Relaxed structures: I4/mcm Mo5Si3(100) on P6/mmm YSi2(11-20)

3 cells of Mo5Si3(100) on 5 of YSi2(11-20), with [011] along [1-10-2]; the film is strained by +0.9% and −1.8% in the plane and +0.5% along its normal. The learned potential PET-MAD placed the film on the substrate, for up to three pairs of terminations. DFT then relaxed up to 6 Å on each side of the interface, with the rest of the substrate held and the rest of the film rigid, and the same atoms of each slab alone.

The interface (90 Mo, 114 Si and 30 Y atoms), relaxed in r2SCAN+rVV10:
234
Lattice="-7.9507 7.0437 0 -11.926 -7.0437 0 0 0 40.32" pbc="T T F"
Si -9.939 -5.813 7.004
Si -17.892 -1.216 7.007
Si -13.916 -1.216 7.007
Si -9.941 -1.216 7.007
Si -5.966 -1.216 7.007
Si -13.915 1.231 7.004
Si -9.939 1.231 7.004
Si -5.964 1.231 7.004
Si -1.988 1.231 7.004
Si -9.941 5.827 7.007
Y -15.906 -3.511 7.273
Y -11.931 -3.51 7.273
Y -7.955 -3.511 7.273
Y -11.931 3.533 7.273
Y -7.955 3.533 7.273
Y -11.929 -7.038 9.062
Si -13.916 -4.719 9.088
Si -9.941 -4.719 9.088
Si -13.918 -2.314 9.091
Si -9.943 -2.314 9.091
Si -5.967 -2.314 9.091
Y -15.904 0.005 9.062
Y -11.929 0.005 9.062
Y -7.954 0.005 9.062
Y -3.978 0.005 9.062
Si -13.916 2.324 9.088
Si -9.941 2.324 9.088
Si -5.965 2.324 9.088
Si -9.943 4.73 9.091
Si -5.967 4.73 9.091
Y -11.928 -3.518 11.118
Y -7.952 -3.519 11.118
Si -17.886 -1.16 11.109
Si -13.911 -1.16 11.109
Si -9.935 -1.16 11.109
Si -5.96 -1.16 11.109
Si -1.985 -1.16 11.109
Si -17.89 1.167 11.106
Si -13.915 1.167 11.106
Si -9.94 1.167 11.106
Si -5.964 1.167 11.106
Si -1.989 1.167 11.106
Y -11.928 3.525 11.118
Y -7.952 3.525 11.118
Y -3.977 3.525 11.118
Si -13.88 -4.715 13.115
Si -9.925 -4.71 13.127
Si -13.915 -2.4 13.066
Si -9.919 -2.348 13.142
Si -5.989 -2.339 13.12
Y -15.905 -0.014 13.061
Y -11.893 -0.022 13.084
Y -7.964 0.002 13.086
Y -4.012 -0.016 13.068
Si -9.938 2.345 13.143
Si -5.978 2.318 13.132
Si -13.911 2.381 13.112
Si -9.963 4.68 13.142
Si -5.946 4.659 13.101
Y -7.919 6.978 13.08
Si -13.909 -1.233 15.046
Si -1.924 1.033 15.044
Y -11.84 -3.64 15.112
Si -6.034 -1.157 15.128
Si -17.836 1.071 15.134
Si -13.944 1.153 15.07
Y -3.974 3.389 15.07
Y -7.979 3.507 15.087
Y -7.941 -3.56 15.169
Si -17.823 -1.342 15.179
Si -9.827 -1.262 15.221
Si -9.909 1.15 15.159
Si -6.143 1.249 15.212
Y -11.953 3.53 15.179
Si -9.886 5.747 15.238
Y -11.884 -0.046 16.822
Y -4.096 0.171 16.762
Si -13.899 -2.659 16.898
Y -15.847 -0.108 17.034
Si -13.524 -5.062 17.189
Si -9.888 -4.843 17.169
Si -6.186 -2.313 17.233
Si -13.841 2.247 17.18
Si -9.684 2.412 17.21
Y -7.71 6.798 17.179
Y -7.953 0.034 17.449
Si -10.309 4.868 17.5
Si -5.737 2.446 18.069
Si -10.334 -1.991 18.395
Si -5.518 4.728 18.54
Mo -15.143 -3.948 18.731
Mo -11.571 2.647 18.828
Mo -12.892 -2.064 18.995
Mo -4.508 -1.778 19.03
Mo -2.189 0.165 18.968
Mo -13.742 0.673 19.119
Si -15.322 -1.448 19.743
Si -4.668 0.819 19.681
Si -12.77 -4.684 19.782
Si -11.319 0.022 19.75
Si -13.944 3.191 19.834
Si -10.031 4.683 19.888
Mo -11.1 -2.581 20.749
Mo -9.853 2.132 20.677
Mo -5.029 3.377 20.7
Mo -6.267 -1.287 20.767
Mo -0.55 -0.198 20.76
Mo -15.54 1.042 20.792
Si -8.062 0.42 21.139
Si -9.368 -4.293 21.23
Si -8.702 -1.934 21.215
Si -17.986 0.416 21.221
Si -7.416 2.758 21.215
Si -6.721 5.124 21.179
Mo -14.053 -3.075 21.404
Mo -12.637 1.582 21.444
Mo -2.771 1.617 21.403
Mo -13.311 -0.767 21.485
Mo -3.401 -0.74 21.464
Mo -12.001 3.938 21.475
Mo -11.766 -4.931 22.136
Mo -16.251 -1.282 22.147
Mo -5.661 1.075 22.097
Mo -6.988 -3.624 22.153
Mo -10.438 -0.228 22.151
Mo -9.09 4.467 22.173
Si -3.983 3.175 23.037
Si -12.131 -2.377 23.057
Si -5.288 -1.524 23.061
Si -1.519 0.042 23.067
Si -14.537 0.836 23.07
Si -10.765 2.358 23.06
Mo -9.702 -2.933 23.538
Mo -7.705 -0.924 23.506
Mo -18.977 -0.587 23.521
Mo -16.975 1.418 23.534
Mo -8.365 1.748 23.497
Mo -6.38 3.766 23.514
Mo -13.616 -4.462 24.059
Mo -14.415 -1.743 24.08
Mo -12.252 0.226 24.09
Mo -3.819 0.611 24.061
Mo -13.078 2.956 24.063
Mo -10.929 4.925 24.078
Si -11.252 -5.059 24.616
Si -7.486 -3.496 24.624
Si -16.77 -1.154 24.624
Si -9.905 -0.363 24.629
Si -6.166 1.193 24.61
Si -8.581 4.328 24.636
Mo -11.596 -2.464 25.486
Mo -5.812 -1.395 25.485
Mo -0.995 -0.116 25.486
Mo -15.088 0.953 25.485
Mo -10.271 2.232 25.486
Mo -4.487 3.3 25.485
Mo -9.365 -4.279 26.225
Si -14.003 -3.103 26.236
Mo -8.7 -1.932 26.239
Si -13.342 -0.755 26.231
Si -3.402 -0.755 26.236
Mo -17.976 0.416 26.239
Mo -8.04 0.416 26.225
Si -12.678 1.593 26.236
Si -2.741 1.593 26.231
Mo -7.375 2.764 26.239
Si -12.017 3.941 26.231
Mo -6.715 5.112 26.225
Mo -12.257 -4.811 26.981
Mo -6.475 -3.747 26.98
Mo -15.751 -1.399 26.98
Mo -10.932 -0.115 26.981
Mo -5.15 0.949 26.98
Mo -9.607 4.581 26.981
Si -10.601 -2.73 27.847
Si -6.805 -1.135 27.849
Si -16.08 1.212 27.849
Si -9.275 1.966 27.847
Si -5.479 3.56 27.849
Si -7.95 6.662 27.847
Mo -15.053 -4.089 28.381
Mo -12.951 -2.116 28.379
Mo -4.452 -1.742 28.381
Mo -2.35 0.231 28.379
Mo -13.728 0.606 28.381
Mo -11.626 2.579 28.379
Mo -10.351 -5.29 28.945
Mo -8.38 -3.267 28.948
Mo -17.656 -0.919 28.948
Mo -9.026 -0.595 28.945
Mo -7.055 1.429 28.948
Mo -7.701 4.101 28.945
Si -12.765 -4.695 29.393
Si -15.242 -1.516 29.394
Si -11.44 0.001 29.393
Si -4.642 0.832 29.394
Si -13.917 3.18 29.394
Si -10.115 4.697 29.393
Mo -11.108 -2.582 30.339
Mo -6.301 -1.275 30.337
Mo -0.507 -0.234 30.339
Mo -15.577 1.073 30.337
Mo -9.783 2.114 30.339
Mo -4.976 3.421 30.337
Mo -14.003 -3.104 31.018
Mo -13.342 -0.756 31.024
Mo -3.402 -0.756 31.018
Mo -12.678 1.592 31.018
Mo -2.741 1.592 31.024
Mo -12.017 3.94 31.024
Si -9.365 -4.277 31.268
Si -8.701 -1.928 31.262
Si -17.977 0.419 31.262
Si -8.04 0.419 31.268
Si -7.376 2.767 31.262
Si -6.715 5.115 31.268
Mo -11.838 -4.915 31.727
Mo -6.89 -3.644 31.732
Mo -16.166 -1.296 31.732
Mo -10.513 -0.219 31.727
Mo -5.565 1.051 31.732
Mo -9.188 4.477 31.727
Si -12.003 -2.373 32.743
Si -5.41 -1.491 32.748
Si -1.402 -0.025 32.743
Si -14.686 0.857 32.748
Si -10.678 2.323 32.743
Si -4.085 3.205 32.748
Mo -13.676 -4.449 33.379
Mo -14.331 -1.755 33.382
Mo -12.351 0.247 33.379
Mo -3.73 0.593 33.382
Mo -13.006 2.941 33.382
Mo -11.026 4.943 33.379

The strained slab of I4/mcm Mo5Si3(100) alone (90 Mo and 54 Si atoms), relaxed in r2SCAN+rVV10:
144
Lattice="-7.9507 7.0437 0 -11.926 -7.0437 0 0 0 28" pbc="T T F"
Mo -15.033 -4.115 6.867
Mo -12.954 -2.138 6.868
Mo -4.433 -1.767 6.867
Mo -2.353 0.21 6.868
Mo -13.708 0.581 6.867
Mo -11.629 2.558 6.868
Si -12.631 -4.749 7.447
Si -15.357 -1.505 7.446
Si -11.306 -0.053 7.447
Si -4.756 0.843 7.446
Si -14.032 3.191 7.446
Si -9.981 4.643 7.447
Mo -11.173 -2.582 8.516
Mo -6.214 -1.324 8.515
Mo -0.572 -0.234 8.516
Mo -15.49 1.024 8.515
Mo -9.848 2.114 8.516
Mo -4.889 3.372 8.515
Si -9.356 -4.301 8.953
Si -8.694 -1.953 8.954
Si -17.969 0.395 8.954
Si -8.031 0.395 8.953
Si -7.368 2.743 8.954
Si -6.706 5.091 8.953
Mo -13.994 -3.127 9.186
Mo -13.332 -0.779 9.211
Mo -3.393 -0.779 9.186
Mo -12.669 1.569 9.186
Mo -2.731 1.569 9.211
Mo -12.007 3.917 9.211
Mo -11.761 -4.951 9.893
Mo -6.952 -3.65 9.892
Mo -16.228 -1.302 9.892
Mo -10.436 -0.256 9.893
Mo -5.627 1.045 9.892
Mo -9.111 4.44 9.893
Si -12.11 -2.365 10.829
Si -5.277 -1.541 10.829
Si -1.509 -0.017 10.83
Si -14.553 0.807 10.829
Si -10.785 2.331 10.83
Si -3.952 3.155 10.829
Mo -9.696 -2.957 11.278
Mo -7.692 -0.949 11.277
Mo -18.972 -0.609 11.278
Mo -16.968 1.399 11.277
Mo -8.371 1.739 11.278
Mo -6.367 3.747 11.277
Mo -13.583 -4.489 11.835
Mo -14.405 -1.765 11.835
Mo -12.258 0.207 11.835
Mo -3.804 0.583 11.835
Mo -13.08 2.931 11.835
Mo -10.933 4.903 11.835
Si -11.225 -5.083 12.388
Si -7.488 -3.521 12.386
Si -16.764 -1.173 12.386
Si -9.899 -0.387 12.388
Si -6.163 1.175 12.386
Si -8.574 4.309 12.388
Mo -11.586 -2.487 13.253
Mo -5.803 -1.419 13.252
Mo -0.985 -0.14 13.253
Mo -15.078 0.929 13.252
Mo -10.261 2.208 13.253
Mo -4.478 3.277 13.252
Mo -9.356 -4.303 13.992
Si -13.994 -3.126 14.003
Mo -8.691 -1.955 14.007
Si -13.333 -0.778 13.998
Si -3.393 -0.778 14.003
Mo -17.967 0.393 14.007
Mo -8.031 0.393 13.992
Si -12.669 1.57 14.003
Si -2.732 1.57 13.998
Mo -7.366 2.741 14.007
Si -12.008 3.918 13.998
Mo -6.705 5.089 13.992
Mo -12.248 -4.834 14.748
Mo -6.466 -3.77 14.747
Mo -15.742 -1.422 14.747
Mo -10.923 -0.138 14.748
Mo -5.141 0.926 14.747
Mo -9.598 4.558 14.748
Si -10.591 -2.753 15.614
Si -6.795 -1.159 15.617
Si -16.071 1.189 15.617
Si -9.266 1.943 15.614
Si -5.47 3.537 15.617
Si -7.941 6.639 15.614
Mo -15.044 -4.113 16.148
Mo -12.941 -2.14 16.146
Mo -4.443 -1.765 16.148
Mo -2.34 0.208 16.146
Mo -13.719 0.583 16.148
Mo -11.616 2.556 16.146
Mo -10.342 -5.314 16.712
Mo -8.371 -3.29 16.715
Mo -17.647 -0.942 16.715
Mo -9.017 -0.618 16.712
Mo -7.046 1.406 16.715
Mo -7.691 4.078 16.712
Si -12.756 -4.718 17.161
Si -15.233 -1.539 17.161
Si -11.43 -0.022 17.161
Si -4.632 0.809 17.161
Si -13.908 3.156 17.161
Si -10.105 4.674 17.161
Mo -11.098 -2.605 18.106
Mo -6.292 -1.298 18.105
Mo -0.498 -0.257 18.106
Mo -15.568 1.05 18.105
Mo -9.773 2.091 18.106
Mo -4.967 3.398 18.105
Mo -13.993 -3.127 18.785
Mo -13.332 -0.779 18.791
Mo -3.393 -0.779 18.785
Mo -12.668 1.569 18.785
Mo -2.731 1.569 18.791
Mo -12.007 3.917 18.791
Si -9.356 -4.3 19.035
Si -8.692 -1.951 19.029
Si -17.968 0.396 19.029
Si -8.031 0.396 19.035
Si -7.367 2.744 19.029
Si -6.705 5.092 19.035
Mo -11.829 -4.938 19.494
Mo -6.881 -3.668 19.499
Mo -16.157 -1.32 19.499
Mo -10.504 -0.242 19.494
Mo -5.556 1.028 19.499
Mo -9.179 4.454 19.494
Si -11.994 -2.396 20.51
Si -5.401 -1.514 20.515
Si -1.393 -0.048 20.51
Si -14.676 0.834 20.515
Si -10.669 2.3 20.51
Si -4.075 3.182 20.515
Mo -13.667 -4.472 21.146
Mo -14.322 -1.778 21.149
Mo -12.341 0.224 21.146
Mo -3.721 0.57 21.149
Mo -12.996 2.918 21.149
Mo -11.016 4.92 21.146
